Relaxed surfaces of ScSbRu2 (Fm-3m)

Miller indices refer to the conventional cell with roughly a = 6.3 Å. A slab's termination, or an adsorbate's site, needn't be the most stable one. Unless it was free, the lattice is the bulk crystal's, which may come from another functional.

A (110) slab (14 Ru, 7 Sb and 7 Sc atoms), relaxed in r2SCAN+rVV10:
28
Lattice="4.473 0 0 0 6.3258 0 0 0 28.3191" pbc="T T F"
Sc 0 0 7.362
Sb 0 3.163 7.372
Ru 2.237 1.658 7.597
Ru 2.237 4.668 7.597
Sb 2.237 0 9.668
Ru 0 1.562 9.675
Sc 2.237 3.163 9.706
Ru 0 4.764 9.675
Sc 0 0 11.91
Ru 2.237 1.576 11.937
Sb 0 3.163 11.914
Ru 2.237 4.75 11.937
Sb 2.237 0 14.16
Ru 0 1.583 14.16
Sc 2.237 3.163 14.16
Ru 0 4.743 14.16
Sc 0 0 16.409
Ru 2.237 1.576 16.383
Sb 0 3.163 16.405
Ru 2.237 4.75 16.383
Ru 0 1.562 18.644
Sc 2.237 3.163 18.613
Ru 0 4.764 18.644
Sb 2.237 0 18.651
Ru 2.237 1.658 20.722
Ru 2.237 4.668 20.722
Sb 0 3.163 20.947
Sc 0 0 20.957

A (331) slab (32 Ru, 16 Sb and 16 Sc atoms), relaxed in r2SCAN+rVV10:
64
Lattice="8.946 0 0 2.2365 9.7487 0 0 0 26.5099" pbc="T T F"
Sc 2.237 9.573 7.564
Sb 2.237 6.583 8.085
Sb 6.708 6.632 8.121
Ru 4.418 8.068 8.053
Ru 9 8.065 8.053
Ru 4.466 5.223 8.692
Ru 8.951 5.218 8.683
Sc 2.231 3.572 8.808
Sc 6.712 3.594 8.793
Ru 8.945 1.997 9.33
Ru 4.474 2.032 9.41
Sb 6.691 0.509 9.548
Sb 2.255 0.506 9.553
Ru 6.712 8.753 9.944
Ru 2.235 8.711 10.02
Sc 4.467 7.189 10.406
Sc 8.953 7.186 10.408
Ru 2.236 5.612 10.728
Ru 6.711 5.612 10.708
Sb 4.471 4.099 11.068
Sb 8.948 4.103 11.064
Ru 2.229 2.575 11.422
Ru 6.716 2.582 11.411
Sc 4.469 1.029 11.8
Sc 8.95 1.021 11.787
Ru 4.466 9.257 12.169
Ru 8.953 9.256 12.166
Sb 6.709 7.709 12.502
Sb 2.237 7.682 12.552
Ru 4.478 6.15 12.916
Ru 8.942 6.15 12.918
Sc 2.235 4.611 13.258
Sc 6.711 4.624 13.251
Ru 4.468 3.086 13.594
Ru 8.95 3.085 13.592
Sb 2.237 1.526 14.008
Sb 6.709 1.554 13.958
Ru 6.716 9.727 14.341
Ru 11.175 9.728 14.344
Sc 4.477 8.207 14.71
Sc 8.943 8.215 14.723
Ru 2.23 6.653 15.099
Ru 6.717 6.661 15.088
Sb 4.475 5.136 15.442
Sb 8.944 5.132 15.446
Ru 2.235 3.624 15.802
Ru 6.71 3.624 15.782
Sc 4.479 2.046 16.104
Sc 8.939 2.049 16.102
Ru 6.711 0.524 16.49
Ru 2.234 0.482 16.566
Sb 2.255 8.726 16.962
Sb 6.691 8.729 16.957
Ru 4.472 7.204 17.1
Ru 8.947 7.238 17.18
Sc 2.234 5.642 17.717
Sc 6.715 5.663 17.702
Ru 4.48 4.012 17.818
Ru 8.941 4.017 17.827
Sb 2.238 2.603 18.389
Sb 6.709 2.652 18.425
Ru 4.528 1.168 18.457
Ru 8.892 1.17 18.457
Sc 8.945 9.411 18.946

A (111) slab (16 Ru, 8 Sb and 8 Sc atoms), relaxed in r2SCAN+rVV10:
32
Lattice="4.473 0 0 0 7.7475 0 0 0 29.5088" pbc="T T F"
Sc 0 0.03 7.597
Ru 0 2.502 8.559
Ru 2.237 6.492 8.56
Sb 2.237 1.327 9.231
Sb 0 5.131 9.202
Ru 2.237 3.901 10.155
Ru 0 7.737 10.209
Sc 0 2.577 11.105
Sc 2.237 6.465 11.113
Ru 2.237 1.285 12.018
Ru 0 5.173 12
Sb 0 0.006 12.939
Sb 2.237 3.87 12.893
Ru 0 2.586 13.852
Ru 2.237 6.455 13.852
Sc 0 5.155 14.745
Sc 2.237 1.302 14.764
Ru 0 0.002 15.657
Ru 2.237 3.871 15.657
Sb 0 2.587 16.616
Sb 2.237 6.451 16.57
Ru 2.237 1.283 17.509
Ru 0 5.172 17.491
Sc 2.237 3.879 18.404
Sc 0 7.739 18.395
Ru 2.237 6.467 19.299
Ru 0 2.555 19.354
Sb 2.237 1.325 20.307
Sb 0 5.129 20.278
Ru 2.237 3.954 20.95
Ru 0 7.712 20.948
Sc 2.237 6.426 21.912

A (210) slab (32 Ru, 16 Sb and 16 Sc atoms), relaxed in r2SCAN+rVV10:
64
Lattice="6.3258 0 0 0 14.1449 0 0 0 26.2159" pbc="T T F"
Sb 3.163 4.173 7.445
Sc 0 4.109 7.501
Ru 1.623 2.171 8.325
Ru 4.703 2.171 8.325
Ru 1.518 9.243 8.411
Ru 4.808 9.243 8.411
Sc 3.163 7.209 8.684
Sb 0 7.115 8.831
Sc 0 14.058 8.775
Sb 3.163 14.112 8.774
Ru 1.565 5.007 9.524
Ru 4.76 5.007 9.524
Ru 1.667 12.032 9.638
Ru 4.659 12.032 9.638
Sb 0 2.836 10.297
Sc 3.163 2.853 10.31
Sb 3.163 9.905 10.328
Sc 0 9.95 10.305
Ru 1.566 0.697 10.96
Ru 4.76 0.697 10.96
Ru 1.594 7.765 10.978
Ru 4.731 7.765 10.978
Sb 0 12.717 11.641
Sc 0 5.672 11.677
Sb 3.163 5.669 11.673
Sc 3.163 12.745 11.674
Ru 1.578 3.549 12.416
Ru 4.748 3.549 12.416
Ru 1.589 10.605 12.441
Ru 4.736 10.605 12.441
Sc 0 1.411 13.09
Sb 3.163 1.41 13.104
Sb 0 8.491 13.112
Sc 3.163 8.491 13.126
Ru 1.585 6.353 13.8
Ru 4.741 6.353 13.8
Ru 1.574 13.441 13.775
Ru 4.752 13.441 13.775
Sb 0 4.232 14.543
Sc 3.163 4.229 14.539
Sc 0 11.302 14.542
Sb 3.163 11.33 14.575
Ru 1.568 2.137 15.238
Ru 4.757 2.137 15.238
Ru 1.597 9.204 15.256
Ru 4.729 9.204 15.256
Sc 0 7.049 15.906
Sb 3.163 7.065 15.919
Sb 0 14.141 15.887
Sc 3.163 14.096 15.911
Ru 1.496 12.014 16.578
Ru 4.83 12.014 16.578
Ru 1.597 4.895 16.692
Ru 4.728 4.895 16.692
Sb 3.163 2.787 17.385
Sb 0 9.934 17.442
Sc 3.163 9.989 17.441
Sc 0 2.693 17.532
Ru 1.645 0.659 17.805
Ru 4.681 0.659 17.805
Ru 1.54 7.73 17.891
Ru 4.786 7.73 17.891
Sc 3.163 5.793 18.715
Sb 0 5.728 18.77
